Relaxed structures from a DFT study of these cases:
- tetrakis(dimethylamido)hafnium adsorbed on a full inhibitor layer of trimethoxy(propyl)silane (bound by Si(nPr)(OMe)3 → SiC5H13O2* + CH2O* + ½ H2; 2.0 per nm²) on bare Mo(110)
- the reaction Hf(NMe2)4 → C8H23HfN4* + H* (by C-H scission; Hf(NMe2)4 = tetrakis(dimethylamido)hafnium) at a full inhibitor layer of trimethoxy(propyl)silane (bound by Si(nPr)(OMe)3 → SiC5H13O2* + CH2O* + ½ H2; 2.0 per nm²) on bare Mo(110)
- the reaction Hf(NMe2)4 → Hf(NMe2)3* + NMe2* (Hf(NMe2)4 = tetrakis(dimethylamido)hafnium) at a full inhibitor layer of trimethoxy(propyl)silane (bound by Si(nPr)(OMe)3 → SiC5H13O2* + CH2O* + ½ H2; 2.0 per nm²) on bare Mo(110)
- the reaction [C5H13O2Si]* + Hf(NMe2)4 → NMe2* + [C5H13O2Si]Hf(NMe2)3* (Hf(NMe2)4 = tetrakis(dimethylamido)hafnium) at a full inhibitor layer of trimethoxy(propyl)silane (bound by Si(nPr)(OMe)3 → SiC5H13O2* + CH2O* + ½ H2; 2.0 per nm²) on bare Mo(110)
- tetrakis(dimethylamido)hafnium adsorbed on a full inhibitor layer of trimethoxy(propyl)silane (bound by Si(nPr)(OMe)3 → SiC5H13O2* + CH2O* + ½ H2; 2.0 per nm²), less one molecule per cell, on bare Mo(110)
- the reaction Hf(NMe2)4 → C8H23HfN4* + H* (by C-H scission; Hf(NMe2)4 = tetrakis(dimethylamido)hafnium) at a full inhibitor layer of trimethoxy(propyl)silane (bound by Si(nPr)(OMe)3 → SiC5H13O2* + CH2O* + ½ H2; 2.0 per nm²), less one molecule per cell, on bare Mo(110)

They can include metastable forms and reference structures, such as a clean host or a free molecule. Learned potentials proposed many of the starting structures, and made any amorphous part.

A slab (C26H69HfMo88N4O9Si3), relaxed in r2SCAN+rVV10 with the first 44 atoms held:
200
Lattice="12.9631 0 0 -6.1003 11.8623 0 0 0 30" pbc="T T F"
Mo 6.482 0 6
Mo 9.15 0.539 6
Mo 11.819 1.078 6
Mo 1.525 1.618 6
Mo 4.194 2.157 6
Mo 6.863 2.696 6
Mo 9.532 3.235 6
Mo -0.762 3.774 6
Mo 1.906 4.314 6
Mo 4.575 4.853 6
Mo 7.244 5.392 6
Mo -3.05 5.931 6
Mo -0.381 6.47 6
Mo 2.288 7.01 6
Mo 4.957 7.549 6
Mo 7.625 8.088 6
Mo -2.669 8.627 6
Mo 0 9.166 6
Mo 2.669 9.706 6
Mo 5.338 10.245 6
Mo -4.957 10.784 6
Mo -2.288 11.323 6
Mo 0 0 8.223
Mo 2.669 0.539 8.223
Mo 5.338 1.078 8.223
Mo 8.007 1.618 8.223
Mo 10.676 2.157 8.223
Mo 0.381 2.696 8.223
Mo 3.05 3.235 8.223
Mo 5.719 3.774 8.223
Mo 8.388 4.314 8.223
Mo -1.906 4.853 8.223
Mo 0.763 5.392 8.223
Mo 3.431 5.931 8.223
Mo 6.1 6.47 8.223
Mo 8.769 7.01 8.223
Mo -1.525 7.549 8.223
Mo 1.144 8.088 8.223
Mo 3.813 8.627 8.223
Mo 6.482 9.166 8.223
Mo -3.813 9.706 8.223
Mo -1.144 10.245 8.223
Mo 1.525 10.784 8.223
Mo 4.194 11.323 8.223
Mo 4.195 2.177 10.419
Mo 7.221 5.408 10.435
Mo -0.379 6.482 10.399
Mo 2.664 9.705 10.424
Mo -4.991 10.785 10.442
Mo -2.302 11.312 10.437
Mo 0.4 11.858 10.444
Mo 9.149 0.537 10.503
Mo 11.816 1.068 10.469
Mo 1.521 1.617 10.451
Mo 6.879 2.702 10.477
Mo 9.539 3.213 10.475
Mo -0.762 3.756 10.467
Mo 1.916 4.32 10.457
Mo 4.577 4.856 10.477
Mo 9.907 5.934 10.472
Mo 2.3 7.006 10.457
Mo 4.971 7.553 10.457
Mo 7.64 8.102 10.476
Mo -2.664 8.625 10.456
Mo 0.014 9.183 10.467
Mo 5.324 10.243 10.466
Mo 5.257 1.101 12.475
Mo 0.013 0.009 12.56
Mo 2.661 0.559 12.596
Mo 0.447 2.71 12.635
Mo 3.048 3.219 12.603
Mo 8.414 4.317 12.609
Mo -1.847 4.874 12.625
Mo 0.724 5.421 12.553
Mo 6.126 6.445 12.554
Mo -1.498 7.572 12.609
Mo 1.117 8.095 12.607
Mo 3.845 8.619 12.587
Mo -3.82 9.775 12.58
Mo 4.21 11.301 12.632
Mo 7.987 1.601 12.747
Mo 10.668 2.145 12.685
Mo 5.788 3.819 12.716
Mo 3.473 5.931 12.68
Mo 8.805 6.966 12.676
Mo 6.514 9.156 12.721
Mo -1.196 10.195 12.695
Mo 1.496 10.773 12.684
C 1.543 4.171 14.303
O 2.94 4.457 14.275
O -2.77 7.632 14.277
C -2.554 9.045 14.336
O 0.225 10.58 14.366
C 1.135 9.531 14.49
H 1.018 5.157 14.553
H -3.555 9.543 14.583
H 0.626 8.535 14.652
Si 5.854 1.765 14.78
Si 9.591 3.975 14.813
O 10.333 2.404 14.89
O 5.725 3.454 14.931
O -1.94 4.925 14.868
O 6.344 8.876 14.92
O 7.538 1.517 15
Si 4.621 8.917 14.972
H 1.3 3.513 15.148
H 3.106 1.517 15.204
H -1.93 9.312 15.197
H 1.861 9.708 15.286
H 9.032 0.262 15.625
H 4.484 6.602 15.622
H 11.471 0.922 15.718
H -0.813 6.439 15.668
H 2.131 7.363 15.75
H -0.759 2.539 15.787
O 4.279 10.337 15.81
C 11.268 1.981 15.883
H 7.713 6.048 15.936
H 8.103 8.551 15.927
C 8.127 0.715 16.023
C -1.194 5.454 15.953
C 7.208 9.173 16.008
H 7.49 10.231 15.985
C 5.401 4.2 16.099
H 4.34 4.441 16.085
H 5.984 5.117 16.096
H -1.084 11.812 16.135
C 3.455 1.437 16.248
H -0.355 4.798 16.199
C 4.226 7.505 16.183
C 4.935 1.036 16.255
H 1.339 11.786 16.329
C 8.834 4.296 16.514
H 9.299 6.414 16.512
H 7.957 3.653 16.634
C 2.771 7.415 16.638
H -3.413 11.309 16.556
H 3.332 2.44 16.671
C 8.44 5.765 16.707
H -0.509 9.512 16.738
H -1.828 5.558 16.834
H 1.502 0.719 16.879
H 8.368 1.347 16.885
H 10.846 2.129 16.882
C 2.559 0.45 16.975
H 5.641 3.617 16.993
H 2.589 5.28 16.969
H 6.706 8.949 16.952
H 4.896 7.52 17.057
H 5.399 1.274 17.221
H 2.491 8.335 17.164
C 4.419 10.532 17.205
H 9.543 3.999 17.3
H 5.351 11.062 17.429
C 2.466 6.213 17.526
H -2.516 8.148 17.477
H 3.583 11.136 17.572
C -0.223 9.54 17.8
H 4.421 9.586 17.756
H 1.437 6.243 17.897
H 2.798 0.401 18.041
H 0.463 8.697 17.97
H 0.332 10.469 17.959
C 7.886 6.052 18.097
H 7.618 7.105 18.217
H 6.993 5.454 18.299
H 3.133 6.176 18.393
H -4.48 9.979 18.404
C -2.105 8.236 18.497
H -1.471 7.351 18.671
N -1.367 9.469 18.675
H 8.622 5.807 18.868
H 4.485 2.573 18.981
H -5.664 11.16 18.972
H 6.702 1.335 19.113
H -2.95 8.176 19.195
C -4.989 10.352 19.297
H 7.343 9.539 19.692
H 3.124 1.922 19.909
C 4.21 2.037 19.904
N 4.857 0.748 19.988
C 6.299 0.868 20.027
Hf -1.998 10.725 20.139
H 0.671 11.745 20.127
N -4.032 10.814 20.275
H 4.489 2.688 20.747
H 6.637 1.476 20.881
H 0.75 0.262 21.289
H -0.91 8.054 21.253
C -4.678 11.275 21.486
N -1.246 10.022 21.903
H -5.277 10.484 21.96
C -0.808 8.666 22.153
H -3.937 11.607 22.22
H 0.25 8.631 22.459
H 4.704 0.021 22.864
H -1.391 8.188 22.954
C -1.109 10.851 23.081
H -0.071 10.868 23.447
H -1.738 10.494 23.912

A slab (C26H69HfMo88N4O9Si3), relaxed in r2SCAN+rVV10 with the first 44 atoms held:
200
Lattice="12.9631 0 0 -6.1003 11.8623 0 0 0 30" pbc="T T F"
Mo 6.482 0 6
Mo 9.15 0.539 6
Mo 11.819 1.078 6
Mo 1.525 1.618 6
Mo 4.194 2.157 6
Mo 6.863 2.696 6
Mo 9.532 3.235 6
Mo -0.762 3.774 6
Mo 1.906 4.314 6
Mo 4.575 4.853 6
Mo 7.244 5.392 6
Mo -3.05 5.931 6
Mo -0.381 6.47 6
Mo 2.288 7.01 6
Mo 4.957 7.549 6
Mo 7.625 8.088 6
Mo -2.669 8.627 6
Mo 0 9.166 6
Mo 2.669 9.706 6
Mo 5.338 10.245 6
Mo -4.957 10.784 6
Mo -2.288 11.323 6
Mo 0 0 8.223
Mo 2.669 0.539 8.223
Mo 5.338 1.078 8.223
Mo 8.007 1.618 8.223
Mo 10.676 2.157 8.223
Mo 0.381 2.696 8.223
Mo 3.05 3.235 8.223
Mo 5.719 3.774 8.223
Mo 8.388 4.314 8.223
Mo -1.906 4.853 8.223
Mo 0.763 5.392 8.223
Mo 3.431 5.931 8.223
Mo 6.1 6.47 8.223
Mo 8.769 7.01 8.223
Mo -1.525 7.549 8.223
Mo 1.144 8.088 8.223
Mo 3.813 8.627 8.223
Mo 6.482 9.166 8.223
Mo -3.813 9.706 8.223
Mo -1.144 10.245 8.223
Mo 1.525 10.784 8.223
Mo 4.194 11.323 8.223
Mo 4.194 2.177 10.421
Mo 7.22 5.407 10.438
Mo -0.38 6.484 10.392
Mo 2.666 9.704 10.424
Mo -4.991 10.786 10.441
Mo -2.301 11.314 10.434
Mo 0.402 11.859 10.444
Mo 9.149 0.537 10.503
Mo 11.816 1.069 10.469
Mo 1.522 1.617 10.453
Mo 6.876 2.701 10.481
Mo 9.538 3.213 10.475
Mo -0.762 3.758 10.463
Mo 1.918 4.319 10.456
Mo 4.577 4.855 10.479
Mo 9.905 5.934 10.472
Mo 2.302 7.006 10.454
Mo 4.971 7.553 10.458
Mo 7.639 8.101 10.476
Mo -2.664 8.626 10.454
Mo 0.015 9.184 10.464
Mo 5.324 10.244 10.465
Mo 5.254 1.091 12.484
Mo 0.723 5.428 12.542
Mo 0.015 0.011 12.56
Mo 2.662 0.562 12.598
Mo 0.445 2.713 12.633
Mo 3.043 3.218 12.611
Mo 8.41 4.321 12.617
Mo -1.847 4.88 12.616
Mo 6.122 6.438 12.558
Mo -1.5 7.572 12.602
Mo 1.119 8.095 12.6
Mo 3.846 8.621 12.59
Mo -3.82 9.777 12.575
Mo 4.213 11.303 12.633
Mo 7.984 1.601 12.745
Mo 10.666 2.153 12.686
Mo 5.79 3.81 12.722
Mo 3.477 5.929 12.681
Mo 8.806 6.969 12.678
Mo 6.514 9.153 12.717
Mo -1.19 10.197 12.687
Mo 1.5 10.768 12.683
C 1.531 4.201 14.29
O 2.93 4.473 14.278
O -2.761 7.65 14.278
C -2.542 9.064 14.324
O 0.233 10.566 14.364
H 1.013 5.196 14.529
C 1.133 9.508 14.49
H 0.615 8.517 14.65
H -3.534 9.568 14.584
Si 5.846 1.68 14.81
Si 9.603 4.009 14.819
O 10.369 2.447 14.888
O 5.647 3.367 14.927
O -1.933 4.966 14.854
O 6.351 8.886 14.907
O 7.563 1.523 14.969
Si 4.628 8.944 14.975
H 1.269 3.557 15.138
H -1.898 9.337 15.166
H 1.86 9.679 15.286
H 3.314 0.192 15.525
H 9.21 0.463 15.555
H -0.725 6.428 15.619
H 11.521 0.978 15.723
H -0.702 2.591 15.734
H 4.552 6.646 15.703
H 2.167 7.309 15.7
O 4.307 10.381 15.789
C 11.325 2.042 15.868
H 3.074 2.66 15.925
C -1.16 5.475 15.929
H 7.783 6.093 15.946
H 8.112 8.496 15.883
H 7.575 10.2 15.929
C 8.244 0.751 15.955
H 6.086 5.067 15.979
C 7.247 9.157 15.975
C 5.447 4.191 16.07
H 4.405 4.498 16.105
H -0.359 4.78 16.195
C 4.232 7.558 16.218
H 1.583 11.708 16.191
C 5.178 0.86 16.381
H -0.433 11.744 16.389
C 3.665 0.649 16.463
C 8.868 4.32 16.535
H 9.332 6.435 16.632
C 2.763 7.417 16.615
C 2.891 1.932 16.72
H 7.997 3.668 16.658
H 1.814 1.744 16.762
H -1.789 5.637 16.805
C 8.462 5.782 16.751
H 8.371 1.352 16.863
H 10.931 2.218 16.874
H 6.753 8.967 16.931
H 5.701 3.641 16.979
H 2.693 5.287 17.015
H 4.861 7.633 17.117
H -2.109 8.231 17.145
H 2.414 8.338 17.101
C 4.471 10.602 17.177
H 5.534 1.386 17.278
H 9.586 4.02 17.312
H -2.655 11.796 17.264
H -0.348 8.352 17.352
H 5.467 11.004 17.397
C 2.478 6.228 17.526
H -1.359 9.795 17.499
H 3.729 11.332 17.514
H 3.193 2.388 17.669
C -1.316 8.72 17.732
H 1.427 6.205 17.83
H 4.332 9.686 17.759
H -4.804 11.273 18.016
C 7.82 6.03 18.111
H 6.896 5.459 18.224
H -4.114 9.651 18.208
H 7.581 7.087 18.258
H 3.087 6.265 18.434
H 1.363 11.672 18.48
C -4.531 10.502 18.755
H 8.491 5.727 18.92
H -2.217 6.524 19.009
H 1.105 10.024 19.081
H -0.461 6.637 19.214
N -1.47 8.494 19.156
H 7.495 10.167 19.231
H 6.132 1.655 19.406
C 1.11 11.079 19.371
C -1.418 7.096 19.507
N -3.584 10.999 19.723
H 1.821 1.14 19.755
N -0.171 11.47 19.919
H 1.925 11.222 20.099
Hf -1.753 10.209 20.191
C 5.908 1.01 20.271
C 1.998 0.288 20.43
H -1.536 6.973 20.585
H 4.926 1.306 20.651
H 1.044 0.061 20.93
H 6.651 1.246 21.049
H 2.697 0.619 21.206
H -3.78 9.069 22.01
N -1.807 9.78 22.175
H 0.105 10.453 22.703
C -3.003 9.213 22.767
H -2.803 8.237 23.232
C -0.778 10.009 23.166
H -3.42 9.867 23.549
H -0.471 9.072 23.655
H -1.123 10.688 23.961

A slab (C26H69HfMo88N4O9Si3), relaxed in r2SCAN+rVV10 with the first 44 atoms held:
200
Lattice="12.9631 0 0 -6.1003 11.8623 0 0 0 30" pbc="T T F"
Mo 6.482 0 6
Mo 9.15 0.539 6
Mo 11.819 1.078 6
Mo 1.525 1.618 6
Mo 4.194 2.157 6
Mo 6.863 2.696 6
Mo 9.532 3.235 6
Mo -0.762 3.774 6
Mo 1.906 4.314 6
Mo 4.575 4.853 6
Mo 7.244 5.392 6
Mo -3.05 5.931 6
Mo -0.381 6.47 6
Mo 2.288 7.01 6
Mo 4.957 7.549 6
Mo 7.625 8.088 6
Mo -2.669 8.627 6
Mo 0 9.166 6
Mo 2.669 9.706 6
Mo 5.338 10.245 6
Mo -4.957 10.784 6
Mo -2.288 11.323 6
Mo 0 0 8.223
Mo 2.669 0.539 8.223
Mo 5.338 1.078 8.223
Mo 8.007 1.618 8.223
Mo 10.676 2.157 8.223
Mo 0.381 2.696 8.223
Mo 3.05 3.235 8.223
Mo 5.719 3.774 8.223
Mo 8.388 4.314 8.223
Mo -1.906 4.853 8.223
Mo 0.763 5.392 8.223
Mo 3.431 5.931 8.223
Mo 6.1 6.47 8.223
Mo 8.769 7.01 8.223
Mo -1.525 7.549 8.223
Mo 1.144 8.088 8.223
Mo 3.813 8.627 8.223
Mo 6.482 9.166 8.223
Mo -3.813 9.706 8.223
Mo -1.144 10.245 8.223
Mo 1.525 10.784 8.223
Mo 4.194 11.323 8.223
Mo 6.495 0.006 10.449
Mo 11.802 1.087 10.439
Mo 4.196 2.17 10.43
Mo 1.926 4.323 10.442
Mo 7.221 5.399 10.444
Mo -0.381 6.481 10.392
Mo 2.293 6.997 10.447
Mo -2.672 8.624 10.443
Mo 2.661 9.714 10.385
Mo -4.983 10.78 10.444
Mo -2.298 11.323 10.439
Mo 9.151 0.538 10.489
Mo 1.518 1.609 10.456
Mo 6.875 2.705 10.487
Mo 9.531 3.216 10.473
Mo -0.756 3.76 10.461
Mo 4.586 4.859 10.493
Mo 9.903 5.925 10.472
Mo 4.978 7.548 10.47
Mo 7.619 8.084 10.488
Mo 0.007 9.187 10.465
Mo 5.345 10.258 10.484
Mo 5.279 1.091 12.522
Mo 0.721 5.43 12.541
Mo 3.815 8.603 12.518
Mo -3.82 9.725 12.525
Mo 2.686 0.571 12.631
Mo 0.467 2.73 12.597
Mo 3.051 3.233 12.612
Mo 8.439 4.298 12.631
Mo -1.855 4.875 12.617
Mo 6.089 6.469 12.647
Mo -1.495 7.57 12.596
Mo 1.099 8.093 12.593
Mo 4.17 11.273 12.595
Mo 8.019 1.6 12.736
Mo 10.666 2.136 12.682
Mo 5.811 3.805 12.741
Mo 3.449 5.925 12.691
Mo 8.825 6.958 12.651
Mo -1.198 10.187 12.671
Mo 1.513 10.764 12.662
Mo 6.874 11.824 12.677
Mo 6.5 9.169 12.771
H -0.616 1.547 13.594
C 1.469 4.17 14.301
O 2.873 4.442 14.295
O -2.767 7.62 14.263
C -2.569 9.034 14.327
O 0.237 10.604 14.329
H 0.942 5.16 14.545
C 1.129 9.538 14.459
H 0.597 8.557 14.621
H -3.577 9.495 14.593
O 6.058 7.737 14.719
H -3.235 11.587 14.691
H 1.931 1.285 14.787
Si 9.652 3.973 14.84
C 6.871 11.119 14.844
O 7.681 1.401 14.931
Si 5.956 1.625 14.871
O 10.421 2.426 14.946
O -1.862 4.905 14.895
Si 4.344 8.196 14.899
H 6.792 10.004 14.87
O 5.832 3.34 14.956
H 1.197 3.535 15.152
H -1.916 9.306 15.165
H 1.87 9.703 15.243
H 5.886 11.414 15.227
C 2.192 0.352 15.332
H 9.296 0.231 15.425
H 7.938 7.264 15.414
H -0.633 1.853 15.494
H -0.736 6.514 15.481
O 4.298 9.647 15.744
H 5.702 5.167 15.834
H 3.701 5.979 15.786
H 1.585 7.135 15.784
C 6.997 7.655 15.807
N -5.071 11.511 15.827
C 8.403 0.638 15.9
C -1.382 5.756 15.928
C 11.386 2.138 15.96
C 5.402 4.144 16.049
H 4.317 4.096 16.137
H 2.854 0.671 16.151
C 3.679 6.985 16.2
H 7.169 8.647 16.231
H 1.694 11.677 16.27
H 7.872 3.616 16.37
H -2.207 6.259 16.436
C 8.772 4.226 16.495
H 8.407 5.261 16.477
H -0.053 10.884 16.516
C 5.457 1.113 16.641
H 11.031 1.302 16.569
H -1.416 3.006 16.6
H -0.802 5.166 16.646
H 6.611 6.989 16.582
C 2.243 7.263 16.65
H 8.69 1.284 16.735
H -1.753 11.118 16.713
H -3.486 8.798 16.784
H 4.537 1.649 16.908
H 1.188 2.371 16.902
H 5.87 3.817 16.979
H 2.116 8.301 16.973
C -0.781 11.501 17.041
H 4.344 6.979 17.077
C 4.493 9.815 17.129
H 6.237 1.572 17.27
H 2.693 3.153 17.4
H 1.818 5.292 17.414
H 5.522 9.587 17.422
H 4.311 10.863 17.382
H 3.819 9.189 17.723
C 1.805 2.617 17.774
C 1.787 6.326 17.76
H 9.715 2.89 17.923
C 9.377 3.928 17.872
C -3.342 8.73 17.862
Hf -4.844 11.559 17.882
H 10.265 4.543 18.048
H -2.261 8.628 18.048
H 0.766 6.546 18.085
H -3.817 7.798 18.212
H 1.231 3.331 18.386
N 2.145 1.428 18.521
N -3.894 9.887 18.529
C -0.63 11.29 18.541
H 2.442 6.402 18.633
H -0.722 1.775 18.721
H -0.716 10.233 18.805
H 7.505 3.506 18.885
H 0.351 11.638 18.88
C 8.368 4.169 18.992
H 7.996 5.197 18.967
N 6.421 11.57 19.028
H 10.758 0.883 19.096
H -1.388 11.84 19.098
C 11.837 0.951 19.316
H 3.835 2.241 19.501
H 6.409 9.559 19.64
C 2.869 1.76 19.725
H 4.825 10.35 19.697
C 5.904 10.503 19.855
H 8.805 3.992 19.978
C -3.706 9.811 19.968
H -2.643 9.797 20.243
H 3.077 0.867 20.318
H 11.931 1.235 20.376
H 2.3 2.459 20.357
H -4.172 8.906 20.385
H -4.169 10.669 20.469
H 6.036 10.722 20.927

A slab (C26H69HfMo88N4O9Si3), relaxed in r2SCAN+rVV10 with the first 44 atoms held:
200
Lattice="12.9631 0 0 -6.1003 11.8623 0 0 0 30" pbc="T T F"
Mo 6.482 0 6
Mo 9.15 0.539 6
Mo 11.819 1.078 6
Mo 1.525 1.618 6
Mo 4.194 2.157 6
Mo 6.863 2.696 6
Mo 9.532 3.235 6
Mo -0.762 3.774 6
Mo 1.906 4.314 6
Mo 4.575 4.853 6
Mo 7.244 5.392 6
Mo -3.05 5.931 6
Mo -0.381 6.47 6
Mo 2.288 7.01 6
Mo 4.957 7.549 6
Mo 7.625 8.088 6
Mo -2.669 8.627 6
Mo 0 9.166 6
Mo 2.669 9.706 6
Mo 5.338 10.245 6
Mo -4.957 10.784 6
Mo -2.288 11.323 6
Mo 0 0 8.223
Mo 2.669 0.539 8.223
Mo 5.338 1.078 8.223
Mo 8.007 1.618 8.223
Mo 10.676 2.157 8.223
Mo 0.381 2.696 8.223
Mo 3.05 3.235 8.223
Mo 5.719 3.774 8.223
Mo 8.388 4.314 8.223
Mo -1.906 4.853 8.223
Mo 0.763 5.392 8.223
Mo 3.431 5.931 8.223
Mo 6.1 6.47 8.223
Mo 8.769 7.01 8.223
Mo -1.525 7.549 8.223
Mo 1.144 8.088 8.223
Mo 3.813 8.627 8.223
Mo 6.482 9.166 8.223
Mo -3.813 9.706 8.223
Mo -1.144 10.245 8.223
Mo 1.525 10.784 8.223
Mo 4.194 11.323 8.223
Mo 11.813 1.096 10.431
Mo 1.522 1.62 10.443
Mo 4.197 2.172 10.413
Mo 1.932 4.328 10.448
Mo 7.211 5.403 10.443
Mo -0.38 6.478 10.396
Mo -2.672 8.621 10.443
Mo 2.684 9.69 10.438
Mo -4.974 10.789 10.409
Mo -2.302 11.322 10.429
Mo 9.15 0.534 10.493
Mo 6.88 2.693 10.487
Mo 9.53 3.219 10.474
Mo -0.76 3.763 10.456
Mo 4.595 4.848 10.494
Mo 9.897 5.925 10.471
Mo 2.296 7.01 10.462
Mo 4.947 7.541 10.503
Mo 7.612 8.068 10.47
Mo 0.003 9.185 10.467
Mo 5.34 10.247 10.461
Mo 0.406 11.854 10.452
Mo 5.271 1.077 12.502
Mo 0.724 5.426 12.549
Mo -3.813 9.742 12.508
Mo 4.155 11.326 12.545
Mo 2.685 0.56 12.594
Mo 0.473 2.721 12.601
Mo 3.049 3.217 12.624
Mo 8.432 4.288 12.623
Mo -1.864 4.882 12.613
Mo -1.518 7.565 12.596
Mo 1.09 8.09 12.587
Mo 3.817 8.668 12.645
Mo 6.486 9.233 12.612
Mo -6.065 11.848 12.63
Mo 10.669 2.149 12.692
Mo 5.793 3.78 12.718
Mo 6.118 6.479 12.716
Mo 8.781 6.964 12.655
Mo -1.206 10.188 12.676
Mo 1.487 10.768 12.692
Mo 8.008 1.598 12.759
Mo 3.452 5.936 12.76
H -0.607 1.537 13.622
C 1.461 4.094 14.306
O 2.863 4.36 14.321
O -2.799 7.593 14.261
C -2.602 9.005 14.32
O 0.204 10.556 14.359
H 0.932 5.089 14.528
C 1.073 9.469 14.464
H 0.526 8.487 14.603
H -3.614 9.464 14.569
H 6.48 9.724 14.64
C 6.64 10.852 14.643
Si 5.898 1.598 14.837
Si 9.616 3.987 14.838
H -3.497 11.529 14.809
O 10.404 2.445 14.949
O -1.905 4.928 14.884
Si 4.222 7.023 14.902
O 4.093 8.726 14.883
H 5.642 11.203 14.947
O 7.618 1.449 14.993
O 5.757 3.303 14.966
O 5.927 6.82 15
H 1.599 1.111 15.159
H 1.189 3.485 15.177
H -1.96 9.277 15.165
H 1.78 9.6 15.279
C 1.857 0.103 15.514
H -0.754 6.502 15.506
H 7.833 7.243 15.601
H 3.739 10.603 15.577
H -0.649 2.847 15.66
N -5.395 11.117 15.749
H 9.325 0.734 15.845
H 11.755 1.176 15.842
C 11.451 2.223 15.897
C -1.381 5.721 15.939
C 8.257 0.727 16.037
H 5.554 5.02 16.024
H 1.482 6.318 16.036
C 6.815 7.349 15.979
C 3.993 9.623 15.978
C 5.272 3.98 16.117
H 1.789 11.563 16.073
H 4.187 3.884 16.165
H 6.621 8.41 16.164
H 7.754 3.874 16.343
H 2.44 0.231 16.449
H -1.71 10.94 16.424
C 5.248 1.057 16.542
C 8.747 4.308 16.486
H 8.578 5.392 16.477
H -2.185 6.193 16.506
H 4.936 9.692 16.521
H 4.258 1.526 16.636
H -0.775 5.094 16.604
C 3.518 6.651 16.63
H 1.758 7.936 16.607
H -3.66 8.619 16.679
H 3.212 9.308 16.673
C 2.017 6.891 16.798
H -0.019 10.932 16.81
H 11.102 2.454 16.903
H 3.716 5.616 16.9
H 6.708 6.795 16.918
H 8.062 1.211 16.999
H 1.637 2.248 17.046
H 5.72 3.574 17.025
C -0.949 11.468 17.006
H 5.873 1.592 17.271
H 4.08 7.259 17.354
C -3.494 8.53 17.752
Hf -5.403 11.059 17.787
H 9.374 2.815 17.928
C 9.277 3.904 17.866
H -2.405 8.569 17.925
H 10.28 4.31 18.034
C 1.453 2.307 18.12
H -3.828 7.526 18.065
C 1.514 6.5 18.183
H 3.773 11.152 18.232
H 11.084 0.583 18.317
H 0.703 3.098 18.284
H 0.44 6.68 18.288
H 1.7 5.441 18.379
N -4.195 9.567 18.473
C -1.273 11.391 18.493
H 2.387 2.649 18.597
N 5.765 10.512 18.599
H 3.871 0.013 18.72
N 1.005 1.04 18.655
C 4.695 11.48 18.74
H 4.492 8.836 18.82
H -1.334 10.358 18.84
H 7.351 3.948 18.866
C 8.351 4.373 18.986
H 8.247 5.462 18.973
H 2.025 7.073 18.962
H 5.602 0.033 19.079
H 6.217 8.526 19.099
C 5.42 9.26 19.235
H 4.434 11.644 19.797
C -3.993 9.437 19.902
H 8.724 4.084 19.971
C 0.741 1.168 20.077
H -2.931 9.512 20.179
H 0.019 1.974 20.278
H 8.603 8.466 20.27
H 5.251 9.387 20.316
H 0.315 0.246 20.482
H -4.529 10.217 20.45
H 1.654 1.399 20.648
